Relaxed structures: AlZr on amorphous ZrO2

The learned potential PET-MAD made the oxide and the electrode by melting and quenching. DFT then relaxed the atoms toward forces of 0.1 eV/Å.

A periodic stack of oxide and electrode (Al31O84Zr72), relaxed in r2SCAN:
187
Lattice="10.5 0 0 0 10.5 0 0 0 26.0901" pbc="T T T"
Zr 6.311 7.79 0.072
Zr 7.809 1.106 0.18
Zr 3.754 9.918 0.306
Zr 3.526 2.788 0.658
O 6.855 9.817 0.704
O 7.357 3.107 0.782
O 10.089 4.285 1.019
O 5.662 6.005 1.054
Zr 9.575 6.216 1.137
O 9.659 1.701 1.16
O 1.681 2.164 1.19
O 4.612 8.316 1.213
O 2.006 9.891 1.521
O 4.399 0.992 1.594
O 7.906 7.664 1.594
O 2.108 6.961 1.723
O 3.6 4.304 1.986
O 10.111 9.715 1.989
Zr 3.949 6.521 2.231
O 7.5 1.044 2.467
Zr 8.608 3.157 2.455
Zr 8.018 9.447 2.504
Zr 0.789 1.117 2.617
O 8.338 5.237 2.64
O 10.226 7.062 2.9
Zr 1.326 8.327 3.01
Zr 5.351 0.616 3.441
O 10.225 2.55 3.596
O 6.29 9.277 3.583
O 2.38 2.071 3.661
O 3.259 7.995 3.745
O 5.219 2.56 4.074
Zr 3.417 3.816 4.067
O 4.553 5.61 4.057
Zr 8.694 6.511 4.172
O 1.201 10.185 4.168
O 7.985 3.263 4.44
O 1.862 5.003 4.513
O 8.807 8.764 4.477
O 3.918 10.477 4.837
O 6.998 6.981 5.157
O 6.542 0.602 5.256
O 0.997 7.895 5.297
O 9.685 5.354 5.372
Zr 2.376 1.188 5.539
Zr 9.809 3.119 5.625
Zr 3.168 8.647 5.644
Zr 6.577 2.551 5.696
Zr 6.999 9.14 5.69
O 0.255 1.278 5.929
Zr 5.278 6.203 5.879
O 3.186 3.022 6.006
Zr 10.408 9.686 6.013
Zr 1.166 5.847 6.106
O 5.877 4.349 6.342
O 3.162 6.695 6.394
O 5.126 8.313 6.409
O 8.543 10.038 6.696
O 2.027 9.958 6.776
O 8.338 2.732 6.931
O 0.661 3.951 6.882
Zr 2.358 3.341 7.939
Al 3.329 6.035 8.22
Zr 5.423 4.103 8.386
Al 5.476 0.997 8.483
Zr 2.148 0.269 8.732
Al 7.984 2.38 8.666
Zr 5.61 7.916 8.675
Zr 8.014 9.865 8.69
Al 8.392 6.962 8.756
Zr 0.205 8.476 9.692
Al 1.261 5.718 10.051
Al 3.14 7.98 10.126
Al 3.887 2.042 10.177
Zr 9.816 0.99 10.371
Al 6.696 5.55 10.515
Al 1.487 2.767 10.602
Al 9.079 3.904 10.755
Zr 6.411 2.654 11.05
Zr 3.749 4.733 11.011
Zr 5.116 10.047 11.013
Zr 7.594 8.161 11.165
Al 9.746 6.461 11.488
Al 1.956 10.133 11.607
Al 7.633 0.246 12.152
Al 9.948 9.262 12.456
Zr 5.054 7.011 12.553
Zr 1.846 7.354 12.599
Zr 0.601 4.235 12.83
Al 0.406 1.35 12.97
Al 8.427 2.58 12.951
Zr 3.135 2.075 13.153
Zr 7.857 5.346 13.26
Al 5.375 3.987 13.516
Al 3.964 9.589 13.639
Al 3.134 5.186 13.762
Zr 5.952 1.266 14.145
Zr 6.931 8.554 14.062
Al 9.75 7.31 14.341
Zr 1.19 9.64 14.677
Zr 9.027 0.574 14.886
Al 9.37 3.679 15.1
Al 1.07 2.195 15.445
Al 5.815 5.991 15.439
Zr 3.243 7.482 15.442
Zr 0.98 5.299 15.662
Al 3.484 0.599 15.823
Zr 6.822 3.33 16.088
Zr 3.712 3.649 16.092
Al 8.504 8.72 16.617
Zr 5.522 9.114 16.697
Al 7.37 0.693 16.993
Al 0.458 7.783 16.958
Zr 8.573 5.731 17.071
Al 0.218 0.049 17.237
Zr 9.537 2.725 17.712
Al 2.793 5.907 17.673
Al 2.108 1.907 18.022
Zr 2.745 9.258 17.981
Zr 4.972 1.426 18.322
Zr 5.506 4.983 18.393
Al 6.827 7.65 18.573
O 9.21 5.069 19.083
O 0.962 2.916 19.158
O 2.167 6.274 19.309
O 5.322 3.183 19.506
O 8.841 1.872 19.621
Zr 0.643 4.957 19.758
Zr 7.973 10.253 19.806
O 7.873 8.246 19.959
O 6.261 0.828 20.145
O 2.391 8.834 20.093
Zr 7.114 2.743 20.437
O 4.808 5.352 20.507
O 10.319 6.925 20.595
Zr 8.371 6.356 20.652
O 9.98 10.256 20.678
Zr 0.144 1.788 20.761
Zr 3.701 3.181 20.923
Zr 3.372 6.691 20.889
Zr 3.667 10.338 20.87
O 2.312 1.44 21.227
O 10.203 3.731 21.309
O 2.231 4.638 21.268
O 7.505 4.58 21.326
Zr 0.653 8.639 21.337
O 4.364 8.368 21.881
O 5.482 3.117 22.023
O 8.269 2.058 22.13
O 6.743 7.121 22.05
O 7.568 9.982 22.074
O 1.822 7.143 22.278
O 4.71 0.41 22.622
O 2.181 9.701 22.569
Zr 5.928 5.388 22.651
O 0.239 1.343 22.768
O 3.939 5.877 22.841
O 9.039 5.956 22.815
Zr 6.062 8.989 22.92
Zr 8.994 3.812 23.046
O 3.222 2.878 23.079
O 9.987 8.9 23.108
Zr 8.911 0.456 23.342
Zr 2.216 1.004 23.482
Zr 2.205 4.757 23.619
Zr 5.304 2.06 23.78
Zr 3.051 7.873 23.793
O 7.027 4.013 23.882
O 0.248 4.237 24.05
Zr 9.087 7.388 24.162
O 6.854 0.937 24.419
O 7.402 8.392 24.42
O 5.844 6.237 24.577
O 9.077 2.334 24.677
O 4.82 8.817 24.708
O 2.354 6.341 24.792
O 1.005 0.918 25.131
O 3.764 1.081 25.069
O 2.241 9.123 25.194
O 9.133 10.275 25.324
O 5.003 3.368 25.416
O 2.266 3.597 25.355
O 8.238 5.997 25.668
Zr 0.311 2.886 25.773
Zr 6.533 4.698 25.807
O 10.292 7.666 25.838
Zr 0.432 9.649 26.08

A periodic stack of oxide and electrode (Al31O84Zr72), relaxed in r2SCAN:
187
Lattice="10.5 0 0 0 10.5 0 0 0 25.8727" pbc="T T T"
Zr 7.898 9.08 0.113
Zr 7.54 2.258 0.205
Zr 5.846 6.247 0.173
O 4.115 10.082 0.157
Zr 3.024 8.433 0.317
Zr 1.685 5.323 0.387
O 0.301 0.834 0.49
Zr 1.856 2.111 0.836
O 8.17 0.494 0.89
O 5.669 1.542 0.87
O 6.225 4.312 0.949
O 3.834 6.175 0.857
O 7.772 6.725 1.182
O 6.341 9.069 1.443
Zr 8.589 4.904 1.643
O 1.708 7.146 1.732
Zr 4.648 3.289 1.821
O 2.428 3.968 1.866
O 9.096 8.962 1.989
O 3.147 1.147 2.056
O 8.51 2.749 2.111
O 0.023 4.995 2.09
Zr 9.659 0.655 2.259
O 3.767 8.586 2.274
Zr 4.927 10.453 2.287
O 0.731 2.041 2.743
O 5.722 6.765 2.769
Zr 3.566 6.601 2.949
O 0.757 9.985 2.922
Zr 0.291 8.012 2.985
Zr 7.308 8.058 3.02
O 5.307 1.99 3.27
O 7.493 4.726 3.432
O 4.58 4.588 3.462
Zr 1.157 3.951 3.682
O 9.149 7.241 3.93
O 6.398 9.788 3.883
Zr 2.051 0.692 4.095
O 8.771 0.936 4.062
O 2.067 5.689 4.232
O 3.848 10.257 4.191
Zr 8.271 2.982 4.258
O 2.625 2.676 4.451
O 1.488 8.231 4.57
Zr 6.039 5.657 4.658
O 10.032 3.628 4.751
O 4.197 6.972 4.926
O 6.793 7.564 5.029
Zr 4.686 2.676 5.086
Zr 4.923 8.941 5.391
O 6.839 2.154 5.461
Zr 7.646 0.145 5.687
O 1.125 0.401 5.836
O 7.733 5.234 5.975
Zr 2.084 7.031 5.952
O 5.262 4.359 6.078
Zr 8.865 7.051 6.082
O 9.088 9.167 6.16
O 4.053 1.348 6.318
O 0.19 6.427 6.329
O 6.121 9.823 6.63
O 3.346 8.613 6.688
O 8.851 1.098 7.02
Zr 0.029 10.37 7.339
Zr 6.739 4.477 7.645
Al 3.625 1.384 7.979
Al 8.484 2.264 8.328
Al 2.86 9.152 8.329
Al 6.961 7.253 8.501
Al 1.712 3.008 8.883
Al 0.603 7.782 9.047
Al 4.579 6.413 9.113
Al 5.993 1.446 9.323
Zr 9.661 4.676 9.6
Al 2.087 5.5 9.55
Al 10.477 1.547 9.944
Zr 4.387 3.672 9.955
Al 8.09 10.409 10.165
Zr 5.551 8.777 10.438
Zr 3.02 0.64 10.474
Al 6.751 5.403 10.531
Zr 8.61 7.695 10.69
Al 2.743 8.197 10.759
Zr 8.015 2.579 11.152
Zr 0.307 9.724 11.56
Zr 0.637 6.586 11.732
Zr 0.892 3.503 11.856
Zr 3.816 5.854 12.02
Zr 5.534 1.079 12.143
Al 3.54 2.966 12.491
Al 5.944 4.064 12.735
Zr 8.742 5.09 12.723
Al 6.521 7.02 12.783
Zr 7.683 9.75 13.009
Zr 4.283 8.886 13.054
Al 9.986 1.278 13.189
Al 1.647 8.344 13.816
Zr 2.347 0.841 13.864
Zr 7.49 2.229 14.237
Al 0.518 5.501 14.391
Al 2.124 3.638 14.591
Zr 9.098 7.623 14.583
Al 5.46 0.249 14.881
Zr 3.763 6.335 15.06
Zr 4.643 2.896 15.17
Zr 6.93 5.425 15.202
Zr 10.037 2.847 15.541
Al 6.118 8.308 15.46
Zr 0.187 10.067 15.658
Al 7.952 10.358 15.864
Al 1.264 7.248 16.121
Zr 3.234 9.449 16.18
Al 1.929 1.706 16.71
Zr 9.601 5.522 17.016
Al 4.936 4.799 17.059
Zr 7.218 2.856 17.154
Zr 2.161 4.749 17.459
Al 4.823 7.425 17.773
Zr 7.964 8.118 17.946
Al 4.175 2.339 18.007
Zr 5.955 10.466 17.972
Al 7.119 5.4 18.172
Al 10.489 3.162 18.273
Zr 9.22 0.517 18.369
Zr 0.536 8.368 18.483
O 7.454 1.805 18.919
Al 3.184 10.04 18.94
O 7.54 9.845 19.294
O 2.475 4.992 19.604
O 4.624 6.922 19.63
O 4.405 2.718 19.789
O 10.012 2.33 19.851
Zr 4.5 4.863 19.859
O 0.037 10.048 19.903
O 4.877 10.305 19.959
O 7.575 7.525 20.167
O 0.97 7.322 20.297
Zr 7.881 3.205 20.37
Zr 0.67 5.326 20.468
Zr 5.687 8.436 20.486
O 2.518 0.204 20.57
O 9.11 4.973 20.64
Zr 8.772 9.293 20.873
O 6.475 4.709 21.094
Zr 0.655 1.198 21.228
Zr 4.138 1.387 21.35
Zr 2.027 8.722 21.35
O 6.237 2.033 21.604
O 2.291 2.405 21.568
O 9.018 0.72 21.743
Zr 7.943 6.247 21.809
O 3.947 8.32 21.934
O 4.034 4.861 21.976
O 6.94 9.632 22.023
O 9.363 7.795 22.093
O 6.081 7.152 22.327
O 0.746 4.489 22.457
O 0.864 9.963 22.527
O 8.063 3.346 22.611
Zr 5.791 3.841 22.911
O 1.755 7.214 22.851
Zr 7.462 1.051 22.997
O 4.624 0.166 23.096
Zr 3.688 6.432 23.145
O 0.369 2.074 23.152
O 4.136 2.639 23.191
Zr 2.165 3.298 23.473
O 9.037 5.782 23.479
Zr 5.682 8.852 23.536
Zr 9.616 3.806 23.86
Zr 10.491 7.503 23.895
O 5.525 5.301 24.269
Zr 0.361 0.309 24.419
O 6.32 2.395 24.356
O 2.665 5.204 24.411
O 8.853 1.638 24.498
O 9.449 9.182 24.59
O 6.747 10.301 24.606
O 2.278 1.283 24.681
O 4.261 7.699 24.696
Zr 4.516 1.263 24.898
O 6.822 7.716 24.885
O 1.457 8.954 25.088
O 0.895 3.575 25.323
O 0.198 6.346 25.458
O 8.597 4.051 25.649
O 3.679 2.923 25.862

A periodic stack of oxide and electrode (Al31O84Zr72), relaxed in r2SCAN:
187
Lattice="10.5 0 0 0 10.5 0 0 0 25.9777" pbc="T T T"
Zr 7.042 5.042 0.374
Zr 3.632 6.673 0.36
Zr 8.718 8.577 0.375
O 2.627 10.352 0.394
Zr 9.956 3.452 0.459
O 4.817 8.38 0.626
O 8.615 1.764 0.688
O 1.199 2.143 0.674
O 1.905 7.68 0.884
Zr 6.494 1.719 1.079
O 5.191 5.604 1.147
O 0.002 9.915 1.102
O 7.249 7.253 1.368
O 0.846 4.466 1.479
O 9.791 7.237 1.452
O 5.356 0.18 1.707
O 8.588 4.72 1.82
O 7.905 9.662 1.847
O 3.346 3.277 1.907
O 6.408 3.626 1.869
Zr 1.88 9.397 2.091
Zr 0.95 6.298 2.253
O 3.107 6.096 2.44
Zr 5.923 8.815 2.371
Zr 9.407 0.633 2.472
O 9.89 2.638 2.788
Zr 4.649 4.515 2.809
Zr 1.633 2.666 2.876
Zr 8.337 6.57 3.003
O 7.468 1.458 3.077
O 3.703 9.194 3.144
O 1.036 0.575 3.242
Zr 7.909 3.414 3.473
O 1.464 7.969 3.516
O 5.608 7.253 3.7
O 10.135 6.082 3.809
O 5.671 3.184 4.077
O 1.538 4.125 4.168
O 3.187 1.735 4.341
O 7.493 5.227 4.307
Zr 3.357 7.062 4.329
O 6.091 9.773 4.295
O 9.255 0.156 4.423
O 8.274 7.833 4.592
O 4.037 5.13 4.688
Zr 4.056 10.4 4.831
Zr 7.475 0.768 5.339
O 8.178 2.808 5.521
Zr 0.511 0.506 5.555
Zr 4.426 2.993 5.615
Zr 10.084 7.275 5.593
Zr 6.38 8.018 5.611
O 1.77 6.64 5.705
O 4.177 8.325 5.704
O 2.352 10.14 5.929
O 5.338 1.055 6.037
O 0.507 2.5 6.127
Zr 1.212 4.55 6.119
O 0.033 9.121 6.258
Zr 7.536 4.831 6.458
O 9.778 5.274 6.476
O 7.353 9.599 6.595
O 5.81 3.832 6.73
O 6.016 6.433 6.852
O 3.01 3.901 6.953
Zr 2.104 8.363 7.123
Zr 9.343 2.433 7.46
Zr 9.132 9.656 7.926
Zr 5.899 10.455 8.12
Zr 4.66 4.871 8.194
Zr 9.72 6.267 8.501
Al 6.923 6.839 8.486
Zr 2.361 2.812 8.723
Al 7.594 4.038 9.255
Al 1.955 5.895 9.338
Al 3.09 0.039 9.399
Al 0.34 0.946 9.411
Zr 4.226 7.946 9.556
Al 1.069 8.669 9.701
Al 8.012 1.181 10.041
Zr 5.14 2.147 10.168
Zr 10.338 3.883 10.444
Zr 7.266 8.755 10.476
Al 5.647 5.715 10.679
Al 8.264 5.98 11.048
Zr 3.236 4.111 11.374
Al 4.889 10.008 11.54
Zr 2.061 1.48 11.747
Zr 0.353 6.835 11.748
Al 3.146 6.756 11.793
Zr 9.945 9.954 11.765
Zr 6.995 3.561 12.075
Al 9.494 2.208 12.431
Zr 2.22 9.222 12.508
Al 8.286 7.903 12.931
Zr 5.566 7.318 13.001
Zr 7.395 0.304 13.139
Al 4.829 1.97 13.072
Al 1.105 3.579 13.557
Zr 9.157 5.119 13.65
Al 4.185 4.635 14.04
Zr 1.875 6.307 14.264
Al 4.555 10.081 14.283
Zr 0.474 0.78 14.387
Al 6.606 4.491 14.737
Zr 10.182 8.477 14.821
Al 8.544 2.624 14.908
Zr 2.923 1.999 15.242
Al 7.65 6.833 15.367
Al 2.396 9.048 15.406
Al 6.692 9.164 15.446
Zr 6.067 1.541 15.871
Zr 4.581 6.88 16.042
Al 10.15 5.91 16.161
Al 8.97 0.387 16.324
Al 2.636 4.818 16.479
Zr 0.342 3.21 16.875
Al 5.088 4.094 16.907
Al 1.296 0.152 17.231
Zr 7.854 4.631 17.278
Zr 4.386 9.614 17.413
Zr 1.551 7.341 17.618
Al 9.122 8.002 17.609
Al 4.05 1.873 17.878
Al 6.532 7.499 17.994
Al 7.201 10.211 18.043
O 10.406 7.964 18.916
O 0.79 3.479 18.965
Zr 2.743 4.135 19.371
O 7.791 4.707 19.386
O 3.345 2.133 19.539
O 1.928 6.397 19.513
O 4.264 9.445 19.551
Zr 2.558 0.206 19.824
O 6.019 7.223 19.76
Zr 9.821 0.262 19.904
Zr 9.612 3.959 19.93
O 7.658 10.412 19.852
O 4.276 5.345 19.959
Zr 3.699 7.353 19.957
O 8.845 2.045 20.095
Zr 6.247 5.284 20.619
Zr 6.06 9.261 20.583
O 10.052 5.681 20.92
Zr 0.489 7.435 20.872
O 2.164 8.945 20.947
O 0.928 1.103 21.013
O 5.961 3.388 21.242
O 9.848 9.16 21.197
Zr 7.096 1.671 21.258
O 5.572 0.472 21.453
O 2.368 3.857 21.555
O 4.583 8.166 21.759
O 9.873 3.412 22.006
O 2.172 6.785 22.137
O 7.129 8.258 22.12
O 7.63 5.239 22.376
O 5.098 5.72 22.437
Zr 1.134 2.611 22.512
O 8.261 0.338 22.593
Zr 2.903 8.578 22.933
O 10.034 7.211 22.962
Zr 8.845 8.894 23.021
O 7.39 2.552 23.068
Zr 9.576 5.208 23.081
Zr 2.918 5.214 23.275
Zr 6.07 4.059 23.443
Zr 5.819 7.473 23.513
O 1.036 4.486 23.679
O 1.504 9.649 23.837
O 4.14 3.614 23.851
O 4.662 9.29 23.983
O 2.154 1.781 24.182
O 3.646 7.037 24.235
Zr 8.192 1.326 24.416
O 10.115 2.071 24.558
O 7.663 8.05 24.634
O 6.181 5.798 24.693
O 9.415 9.96 24.794
O 9.057 4.8 25.134
Zr 0.857 0.415 25.232
O 6.667 0.388 25.393
O 6.822 3.26 25.37
O 2.853 4.987 25.511
Zr 3.022 2.965 25.661
Zr 4.599 10.276 25.719
O 4.608 1.856 25.959
